Relaxed structures from a DFT study of interstitial H at the threading mixed (a+c) dislocation in GaN (P63mc)

They can include metastable forms and reference structures, such as a clean host or a free molecule. Learned potentials proposed many of the starting structures, and made any amorphous part.

The defect in the dipole's cell (Ga336HN336, charge +1), relaxed in r2SCAN:
673
Lattice="19.2073 -19.3712 2.4399 18.9034 19.3712 -3.2153 0 0 10.3674" pbc="T T T"
N 21.73 9.21 -1.772
N 17.006 11.968 -1.818
N 23.361 11.991 -1.788
N 20.206 11.973 -1.736
N 15.598 14.805 -1.734
N 18.793 14.754 -1.622
N 21.96 14.757 -1.619
Ga 28.05 7.45 -1.526
Ga 13.72 10.106 -1.501
Ga 15.315 7.262 -1.36
Ga 26.465 10.162 -1.38
N 20.657 17.533 -1.408
N 17.483 17.561 -1.402
Ga 26.621 4.724 -1.153
Ga 24.922 7.425 -1.214
Ga 16.93 10.091 -1.239
Ga 23.32 10.155 -1.178
Ga 15.415 12.914 -1.24
Ga 24.961 12.915 -1.183
Ga 18.565 7.335 -1.131
Ga 21.769 7.384 -1.088
Ga 20.142 10.122 -1.132
Ga 18.625 12.886 -1.091
Ga 21.809 12.903 -1.073
Ga 23.506 4.655 -0.958
Ga 17.243 15.688 -0.95
Ga 20.336 4.608 -0.923
Ga 20.413 15.67 -0.91
Ga 28.589 2.107 -0.833
Ga 22.282 1.871 -0.661
Ga 25.425 1.948 -0.734
Ga 19.116 18.451 -0.686
Ga 35.353 0.971 -0.612
Ga 32.211 1.252 -0.62
Ga 19.13 1.821 -0.64
Ga 30.292 -0.482 -0.524
Ga 27.232 -0.695 -0.41
N 32.576 4.775 -0.395
N 7.092 4.648 -0.274
Ga 12.852 0.537 -0.13
Ga 34.175 3.776 -0.123
N 10.365 4.579 -0.102
N 8.875 7.407 -0.052
Ga 28.868 -3.217 -0.032
Ga 9.89 0.842 0.034
Ga 6.746 0.914 0.046
Ga 3.586 0.921 0.063
N 10.543 10.223 0.129
N 29.555 4.804 0.24
N 12.13 7.322 0.244
Ga 16.779 -3.803 0.298
Ga 5.456 3.699 0.269
Ga 8.664 3.666 0.339
N 31.649 -4.502 0.435
N 13.732 4.401 0.416
N 27.987 7.472 0.414
Ga 7.219 6.474 0.459
N 13.757 10.135 0.472
Ga 11.935 3.571 0.566
N 15.346 7.262 0.612
N 26.417 10.184 0.564
N 12.205 -4.775 0.714
Ga 31.19 4.093 0.689
Ga 10.435 6.412 0.655
N 24.899 7.419 0.731
N 16.942 10.102 0.726
N 15.419 12.941 0.73
Ga 15.399 -6.593 0.816
N 26.595 4.694 0.789
N 18.579 7.32 0.831
N 20.135 10.128 0.824
N 23.293 10.166 0.771
N 24.912 12.947 0.765
N 10.651 -7.44 0.872
Ga 31.378 -6.426 0.863
H 30.835 -4.097 0.94
N 17.132 4.495 0.926
Ga 29.612 6.61 0.863
N 21.768 7.372 0.865
Ga 12.092 9.191 0.905
N 18.608 12.908 0.869
N 21.775 12.926 0.88
N 20.362 4.577 1.036
N 23.519 4.626 0.992
Ga 13.684 6.277 1.038
Ga 28.029 9.275 1.047
N 17.218 15.721 1.012
N 20.371 15.704 1.045
N 33.507 -1.69 1.052
N 28.648 2.016 1.117
N 7.566 -7.389 1.23
Ga 13.846 -4.066 1.173
N 25.475 1.891 1.223
Ga 15.314 9.135 1.229
Ga 13.779 11.959 1.172
Ga 12.283 -6.587 1.321
N 9.237 -4.667 1.262
N 35.375 1.014 1.346
N 32.258 1.313 1.319
N 16.007 1.637 1.343
N 19.16 1.777 1.318
N 22.318 1.835 1.295
Ga 26.51 6.536 1.295
Ga 24.895 9.248 1.334
N 19.072 18.491 1.267
Ga 33.287 -3.573 1.356
N 30.296 -0.512 1.39
Ga 28.196 3.845 1.377
Ga 16.971 6.382 1.415
Ga 18.541 9.181 1.425
Ga 16.991 11.95 1.402
Ga 23.366 11.988 1.447
Ga 10.703 -9.242 1.485
N 6.182 -4.609 1.499
N 27.317 -0.804 1.533
Ga 20.204 6.442 1.548
Ga 23.38 6.48 1.508
Ga 21.739 9.219 1.46
Ga 20.196 11.965 1.492
Ga 15.606 14.769 1.502
N 11.207 -1.986 1.557
N 21.058 -0.965 1.629
N 24.205 -0.915 1.575
Ga 15.599 3.507 1.58
Ga 18.778 14.733 1.607
Ga 21.945 14.742 1.613
N 8.072 -1.848 1.685
N 14.76 -1.366 1.692
N 17.89 -1.059 1.703
Ga 18.81 3.646 1.734
Ga 21.996 3.698 1.749
Ga 25.132 3.746 1.655
Ga 9.178 -6.506 1.772
Ga 10.84 -3.824 1.842
N 29.266 -3.441 1.769
N 4.916 -1.831 1.77
Ga 35.17 -0.862 1.78
N 12.833 0.57 1.799
N 34.15 3.853 1.81
Ga 17.473 17.536 1.825
Ga 20.636 17.513 1.82
N 22.99 -3.71 1.897
N 26.158 -3.661 1.897
Ga 32.108 -0.6 1.884
Ga 27.136 1.072 1.945
N 19.852 -3.753 1.991
N 3.611 0.944 2.017
N 6.771 0.943 2
N 9.905 0.886 1.985
Ga 23.952 0.959 2.004
Ga 30.374 1.5 1.997
N 23.081 -14.723 2.127
N 24.812 -6.46 2.132
Ga 7.786 -3.708 2.135
Ga 17.662 0.827 2.089
Ga 20.794 0.91 2.052
Ga 33.863 2.001 2.128
N 19.91 -14.726 2.192
N 23.274 -9.229 2.245
N 21.618 -6.493 2.16
N 16.761 -3.886 2.234
Ga 14.654 0.575 2.241
N 5.483 3.724 2.227
N 21.638 -11.984 2.264
N 24.839 -11.964 2.251
N 20.096 -9.254 2.343
N 26.498 -9.189 2.314
N 28.072 -6.384 2.294
Ga 4.662 -3.691 2.265
Ga 22.687 -1.837 2.339
Ga 25.841 -1.773 2.301
Ga 29.006 -1.613 2.254
N 8.697 3.704 2.301
N 16.79 -14.667 2.38
N 18.481 -11.977 2.422
N 18.471 -6.545 2.351
Ga 19.536 -1.887 2.413
Ga 12.882 -1.404 2.399
Ga 9.717 -1.002 2.385
N 7.245 6.495 2.419
Ga 19.627 -18.452 2.541
Ga 16.383 -2.04 2.517
Ga 3.373 -0.921 2.504
Ga 6.539 -0.928 2.458
N 11.97 3.601 2.525
N 31.067 3.744 2.499
N 16.941 -9.264 2.603
Ga 24.618 -4.583 2.612
N 10.472 6.435 2.622
Ga 21.488 -15.684 2.729
N 15.342 -11.944 2.738
Ga 21.463 -4.628 2.655
Ga 27.89 -4.459 2.658
Ga 11.571 1.7 2.717
Ga 2.064 1.848 2.744
Ga 8.396 1.821 2.731
Ga 5.228 1.854 2.719
Ga 18.348 -15.68 2.841
Ga 23.232 -7.374 2.816
N 15.341 -6.565 2.755
N 31.42 -6.357 2.827
Ga 18.375 -4.691 2.835
N 29.552 6.536 2.8
Ga 20.07 -12.923 2.937
Ga 23.232 -12.906 2.851
Ga 21.7 -10.157 2.925
Ga 24.88 -10.121 2.903
Ga 20.085 -7.417 2.928
Ga 26.443 -7.313 2.872
Ga 7.111 4.619 2.948
Ga 32.677 4.671 2.853
N 12.127 9.2 2.877
Ga 28.09 -10.106 3.047
N 13.793 -9.245 2.996
N 13.727 -3.779 2.99
N 13.741 6.296 3.016
N 27.98 9.241 2.987
Ga 18.555 -10.17 3.104
Ga 10.368 4.532 3.111
N 13.743 12.049 3.14
Ga 16.945 -12.892 3.168
N 12.212 -11.899 3.182
Ga 16.968 -7.448 3.217
Ga 29.684 -7.269 3.187
N 26.456 6.487 3.238
Ga 8.858 7.385 3.164
N 15.329 9.158 3.198
N 12.221 -6.529 3.261
Ga 15.314 -4.727 3.312
N 33.274 -3.559 3.305
N 28.101 3.74 3.317
N 24.865 9.23 3.28
Ga 10.497 10.196 3.341
Ga 15.418 -10.15 3.433
N 10.646 -9.209 3.426
N 16.991 6.372 3.379
N 18.546 9.185 3.385
N 21.728 9.21 3.412
N 16.989 11.98 3.366
N 20.199 11.976 3.449
N 23.359 11.991 3.396
N 15.54 3.519 3.52
Ga 29.701 4.744 3.485
N 20.192 6.421 3.503
N 23.347 6.447 3.457
Ga 12.087 7.291 3.453
N 15.53 14.825 3.463
Ga 13.838 -12.806 3.579
N 25.071 3.686 3.6
Ga 13.762 4.41 3.65
N 18.771 14.758 3.566
N 21.953 14.758 3.566
Ga 13.844 -7.45 3.656
N 9.116 -6.463 3.715
Ga 31.806 -4.678 3.679
N 35.138 -0.828 3.733
N 18.77 3.617 3.692
N 21.948 3.655 3.702
Ga 28.05 7.448 3.658
Ga 13.701 10.131 3.686
N 10.743 -3.738 3.777
N 32.1 -0.605 3.819
Ga 15.311 7.271 3.824
Ga 26.464 10.161 3.803
N 20.653 17.533 3.776
N 17.475 17.563 3.782
Ga 12.274 -10.11 3.854
N 27.086 0.988 3.9
N 30.302 1.344 3.934
Ga 16.923 10.099 3.944
Ga 15.387 12.926 3.943
Ga 12.355 -4.73 3.96
N 17.616 0.786 4.038
N 20.745 0.86 4.004
N 23.898 0.901 3.959
Ga 26.623 4.718 4.032
Ga 24.923 7.423 3.97
Ga 23.319 10.155 4.006
Ga 24.959 12.914 4.001
Ga 10.719 -7.419 4.117
N 7.717 -3.657 4.08
N 33.853 2.074 4.078
Ga 17.089 4.545 4.139
Ga 18.563 7.338 4.053
Ga 21.77 7.383 4.095
Ga 20.14 10.124 4.051
Ga 18.614 12.889 4.094
Ga 21.805 12.903 4.111
N 4.607 -3.65 4.215
N 28.975 -1.766 4.21
N 14.616 0.547 4.174
Ga 23.511 4.648 4.225
Ga 17.21 15.694 4.237
N 22.645 -1.891 4.292
N 25.811 -1.839 4.254
Ga 33.504 -1.721 4.284
N 12.827 -1.326 4.334
N 9.657 -0.947 4.344
Ga 20.338 4.607 4.261
Ga 20.402 15.67 4.274
N 19.49 -1.942 4.366
N 6.48 -0.88 4.413
Ga 25.448 1.921 4.449
Ga 28.599 2.089 4.357
N 19.649 -18.425 4.497
Ga 7.593 -7.388 4.472
Ga 9.268 -4.693 4.506
N 16.382 -2.119 4.466
N 3.32 -0.88 4.458
Ga 19.135 1.82 4.543
Ga 22.292 1.867 4.522
Ga 19.111 18.45 4.498
N 21.422 -4.67 4.606
N 24.613 -4.623 4.567
N 27.914 -4.539 4.644
Ga 30.313 -0.521 4.648
Ga 35.357 0.972 4.572
Ga 32.213 1.244 4.564
Ga 15.985 1.709 4.566
N 21.507 -15.661 4.682
Ga 6.177 -4.624 4.736
N 11.507 1.788 4.674
N 2.014 1.887 4.697
N 5.184 1.895 4.674
N 8.357 1.871 4.687
N 18.353 -15.65 4.79
N 23.243 -12.889 4.806
N 23.216 -7.39 4.771
N 26.454 -7.335 4.836
N 18.301 -4.749 4.778
Ga 11.155 -2.074 4.791
Ga 24.195 -0.882 4.806
Ga 27.335 -0.798 4.76
N 32.575 4.775 4.788
N 20.063 -12.907 4.886
N 21.688 -10.155 4.876
N 24.89 -10.117 4.861
N 20.042 -7.437 4.876
Ga 8.041 -1.882 4.912
Ga 14.733 -1.287 4.93
Ga 17.872 -0.999 4.926
Ga 21.04 -0.926 4.856
N 7.093 4.648 4.91
N 18.521 -10.17 5.049
N 28.123 -10.101 5.013
Ga 4.891 -1.853 4.999
N 16.916 -12.872 5.11
Ga 22.983 -3.676 5.123
Ga 26.181 -3.623 5.107
Ga 12.853 0.537 5.054
Ga 34.175 3.776 5.06
N 10.366 4.58 5.082
N 8.875 7.407 5.132
N 16.9 -7.48 5.159
N 29.742 -7.275 5.159
N 15.198 -4.82 5.249
Ga 19.844 -3.713 5.223
Ga 9.891 0.842 5.218
Ga 3.587 0.921 5.246
Ga 6.747 0.914 5.23
Ga 18.112 -17.51 5.255
Ga 29.441 -3.52 5.34
N 10.542 10.227 5.317
Ga 19.963 -14.759 5.427
Ga 23.117 -14.75 5.356
N 15.362 -10.17 5.373
Ga 21.617 -6.465 5.392
Ga 24.794 -6.43 5.359
N 29.555 4.805 5.423
N 12.13 7.325 5.428
N 13.768 -12.857 5.518
Ga 21.667 -11.993 5.497
Ga 24.846 -11.974 5.477
Ga 23.277 -9.217 5.474
Ga 26.478 -9.185 5.535
Ga 28.025 -6.37 5.501
N 31.392 -4.414 5.48
Ga 16.785 -3.803 5.481
Ga 5.457 3.699 5.453
Ga 8.665 3.666 5.522
Ga 16.865 -14.715 5.621
Ga 20.121 -9.244 5.58
N 13.769 -7.486 5.595
Ga 18.492 -6.516 5.591
N 13.733 4.402 5.601
Ga 7.219 6.474 5.642
N 27.986 7.473 5.597
Ga 18.531 -11.993 5.662
Ga 11.936 3.571 5.75
N 13.748 10.154 5.655
N 26.417 10.184 5.747
N 12.21 -10.143 5.793
Ga 16.987 -9.275 5.845
Ga 10.435 6.413 5.839
N 15.343 7.268 5.795
N 12.206 -4.776 5.898
Ga 31.191 4.096 5.873
N 24.898 7.42 5.915
N 16.939 10.108 5.908
N 15.415 12.949 5.909
N 24.911 12.947 5.949
Ga 15.406 -11.982 5.98
Ga 15.4 -6.593 6
Ga 31.297 -6.32 6.04
N 26.594 4.697 5.972
Ga 29.612 6.611 6.046
N 18.577 7.322 6.014
N 21.767 7.374 6.048
N 20.133 10.13 6.007
N 23.292 10.166 5.955
N 10.651 -7.441 6.056
N 17.131 4.497 6.109
Ga 12.092 9.196 6.088
N 18.604 12.91 6.053
N 21.773 12.927 6.063
Ga 13.85 -9.275 6.24
N 33.489 -1.686 6.241
N 20.362 4.578 6.22
N 23.518 4.628 6.175
Ga 13.684 6.279 6.222
Ga 28.029 9.276 6.23
N 17.19 15.722 6.193
N 20.361 15.704 6.228
N 28.646 2.021 6.305
Ga 13.765 11.995 6.336
Ga 12.28 -11.938 6.426
N 7.565 -7.389 6.414
N 9.236 -4.668 6.445
Ga 13.847 -4.067 6.355
N 25.471 1.893 6.404
Ga 15.31 9.144 6.408
Ga 12.283 -6.587 6.505
Ga 33.16 -3.56 6.525
N 35.372 1.012 6.53
N 32.252 1.314 6.505
N 16.006 1.638 6.526
N 19.159 1.778 6.501
N 22.317 1.836 6.478
Ga 26.509 6.538 6.478
Ga 24.894 9.249 6.518
N 19.065 18.489 6.452
N 30.284 -0.513 6.571
Ga 28.196 3.849 6.559
Ga 16.969 6.385 6.597
Ga 18.539 9.183 6.608
Ga 21.737 9.22 6.643
Ga 16.985 11.956 6.583
Ga 23.364 11.989 6.63
Ga 10.702 -9.243 6.669
N 6.179 -4.609 6.683
N 11.207 -1.986 6.741
N 27.306 -0.804 6.701
Ga 20.203 6.443 6.731
Ga 23.379 6.482 6.69
Ga 20.193 11.967 6.675
Ga 15.558 14.774 6.667
N 21.057 -0.964 6.811
N 24.204 -0.914 6.759
Ga 15.598 3.508 6.763
Ga 25.13 3.748 6.834
Ga 18.762 14.736 6.787
Ga 21.939 14.744 6.795
N 8.071 -1.849 6.869
N 14.76 -1.365 6.876
N 17.89 -1.058 6.886
Ga 18.809 3.647 6.917
Ga 21.995 3.699 6.931
Ga 9.177 -6.506 6.956
Ga 10.84 -3.824 7.026
N 4.915 -1.832 6.954
Ga 35.159 -0.864 6.965
N 12.833 0.57 6.982
N 34.149 3.853 6.993
Ga 17.461 17.535 7.007
Ga 20.631 17.513 7.003
N 22.989 -3.709 7.077
N 26.153 -3.661 7.062
Ga 32.093 -0.597 7.073
Ga 27.126 1.073 7.107
N 18.062 -17.464 7.209
N 19.852 -3.752 7.173
N 29.311 -3.465 7.24
N 3.61 0.943 7.201
N 6.77 0.942 7.184
N 9.905 0.885 7.169
Ga 20.792 0.91 7.234
Ga 23.949 0.96 7.184
Ga 30.367 1.5 7.178
N 23.082 -14.724 7.31
N 21.619 -6.493 7.344
N 24.813 -6.463 7.318
Ga 7.784 -3.708 7.318
Ga 17.661 0.828 7.272
Ga 33.86 2.001 7.31
N 19.91 -14.726 7.376
N 21.638 -11.984 7.447
N 24.838 -11.966 7.434
N 23.273 -9.23 7.428
N 16.762 -3.885 7.417
Ga 4.658 -3.691 7.449
Ga 28.957 -1.596 7.405
Ga 14.654 0.575 7.425
N 5.483 3.723 7.41
N 20.096 -9.254 7.526
N 26.495 -9.194 7.497
N 18.472 -6.545 7.534
N 28.064 -6.402 7.47
Ga 22.682 -1.837 7.518
Ga 25.832 -1.776 7.474
N 8.697 3.704 7.485
N 16.791 -14.667 7.564
N 18.481 -11.976 7.606
Ga 19.535 -1.887 7.595
Ga 12.882 -1.404 7.582
Ga 9.717 -1.002 7.568
Ga 6.538 -0.928 7.641
N 7.245 6.496 7.603
Ga 19.63 -18.451 7.726
Ga 16.383 -2.04 7.7
Ga 3.371 -0.922 7.688
N 11.97 3.601 7.709
N 31.067 3.75 7.683
N 16.941 -9.264 7.787
Ga 21.46 -4.628 7.836
Ga 24.607 -4.585 7.779
Ga 27.812 -4.489 7.822
N 10.472 6.435 7.805
Ga 21.489 -15.684 7.913
N 15.342 -11.944 7.921
N 15.342 -6.564 7.938
Ga 11.57 1.7 7.9
Ga 2.062 1.847 7.928
Ga 8.396 1.82 7.915
Ga 5.228 1.853 7.903
Ga 18.348 -15.679 8.024
Ga 23.232 -12.907 8.035
Ga 23.231 -7.376 8
N 31.392 -6.295 8.026
Ga 18.374 -4.691 8.018
Ga 32.678 4.673 8.037
N 29.553 6.54 7.983
Ga 20.07 -12.923 8.12
Ga 21.699 -10.157 8.109
Ga 24.879 -10.123 8.087
Ga 20.084 -7.417 8.112
Ga 26.44 -7.321 8.058
Ga 7.111 4.618 8.132
N 12.129 9.199 8.062
Ga 28.091 -10.105 8.229
N 13.793 -9.244 8.179
N 13.727 -3.778 8.172
N 13.742 6.294 8.2
N 27.98 9.243 8.171
Ga 18.555 -10.17 8.288
Ga 10.367 4.531 8.294
Ga 8.859 7.385 8.348
N 13.795 12.003 8.306
Ga 16.945 -12.892 8.352
N 12.212 -11.898 8.366
Ga 16.968 -7.447 8.401
Ga 29.68 -7.26 8.366
N 12.221 -6.529 8.444
N 26.455 6.492 8.421
N 15.342 9.143 8.379
Ga 15.314 -4.727 8.496
N 33.188 -3.561 8.494
N 28.1 3.754 8.497
N 24.866 9.232 8.463
Ga 10.496 10.195 8.524
Ga 15.418 -10.149 8.616
N 10.646 -9.208 8.61
N 16.994 6.367 8.562
N 23.346 6.451 8.64
Ga 12.087 7.289 8.636
N 18.552 9.18 8.568
N 15.539 3.518 8.703
Ga 29.703 4.749 8.668
N 20.192 6.421 8.687
Ga 13.839 -12.805 8.762
Ga 13.844 -7.45 8.839
Ga 31.593 -4.541 8.836
N 25.064 3.7 8.78
Ga 13.761 4.408 8.833
N 9.116 -6.463 8.899
N 35.124 -0.829 8.917
N 18.769 3.616 8.875
N 21.945 3.658 8.885
Ga 12.274 -10.11 9.037
N 10.742 -3.738 8.961
N 32.075 -0.602 9.011
Ga 12.356 -4.729 9.144
N 23.886 0.911 9.141
N 27.052 1.037 9.068
N 30.296 1.364 9.117
N 17.612 0.786 9.221
N 20.738 0.861 9.187
Ga 10.719 -7.418 9.3
N 7.715 -3.657 9.264
N 33.852 2.075 9.259
Ga 17.088 4.543 9.323
N 4.603 -3.65 9.399
N 25.771 -1.825 9.436
N 28.853 -1.588 9.352
N 14.614 0.548 9.357
N 19.48 -1.943 9.549
N 22.622 -1.891 9.473
Ga 33.483 -1.721 9.463
N 12.825 -1.326 9.517
N 9.656 -0.948 9.528
N 16.378 -2.12 9.65
N 3.317 -0.881 9.641
N 6.478 -0.88 9.596
N 19.647 -18.426 9.681
Ga 7.592 -7.387 9.655
Ga 9.267 -4.693 9.69
N 24.54 -4.636 9.738
Ga 15.983 1.71 9.75
N 21.396 -4.675 9.787
N 27.707 -4.568 9.772
N 21.506 -15.662 9.866
Ga 6.175 -4.623 9.919
N 11.506 1.788 9.858
N 2.012 1.887 9.881
N 5.182 1.895 9.858
N 8.356 1.871 9.871
N 18.352 -15.651 9.974
N 23.243 -12.89 9.989
N 24.889 -10.119 10.045
N 23.209 -7.397 9.955
N 26.452 -7.338 10.025
N 18.291 -4.751 9.962
Ga 11.154 -2.074 9.975
Ga 21.025 -0.923 10.04
Ga 24.16 -0.871 9.99
N 20.062 -12.908 10.069
N 21.685 -10.157 10.06
N 20.037 -7.44 10.059
Ga 8.04 -1.882 10.096
Ga 14.729 -1.287 10.114
Ga 17.866 -0.998 10.109
N 18.519 -10.172 10.232
N 28.124 -10.099 10.197
Ga 4.889 -1.853 10.182
N 16.915 -12.872 10.293
N 16.898 -7.481 10.343
N 29.751 -7.255 10.347
Ga 22.939 -3.674 10.311
Ga 26.04 -3.617 10.31
Ga 18.11 -17.512 10.439
N 15.193 -4.82 10.432
Ga 19.829 -3.713 10.409
Ga 23.117 -14.75 10.54
Ga 24.783 -6.437 10.543
Ga 19.962 -14.76 10.611
N 15.361 -10.17 10.557
Ga 21.611 -6.468 10.576
N 13.769 -12.855 10.702
Ga 21.666 -11.995 10.681
Ga 24.846 -11.975 10.661
Ga 23.274 -9.221 10.659
Ga 26.476 -9.186 10.72
Ga 28.014 -6.358 10.7
Ga 16.864 -14.716 10.804
Ga 18.531 -11.994 10.845
Ga 20.119 -9.246 10.764
N 13.768 -7.486 10.779
Ga 18.489 -6.517 10.775
N 12.211 -10.142 10.976
Ga 16.987 -9.275 11.029
Ga 15.406 -11.981 11.163
Ga 13.85 -9.275 11.423
Ga 12.281 -11.936 11.609
N 18.06 -17.465 12.392
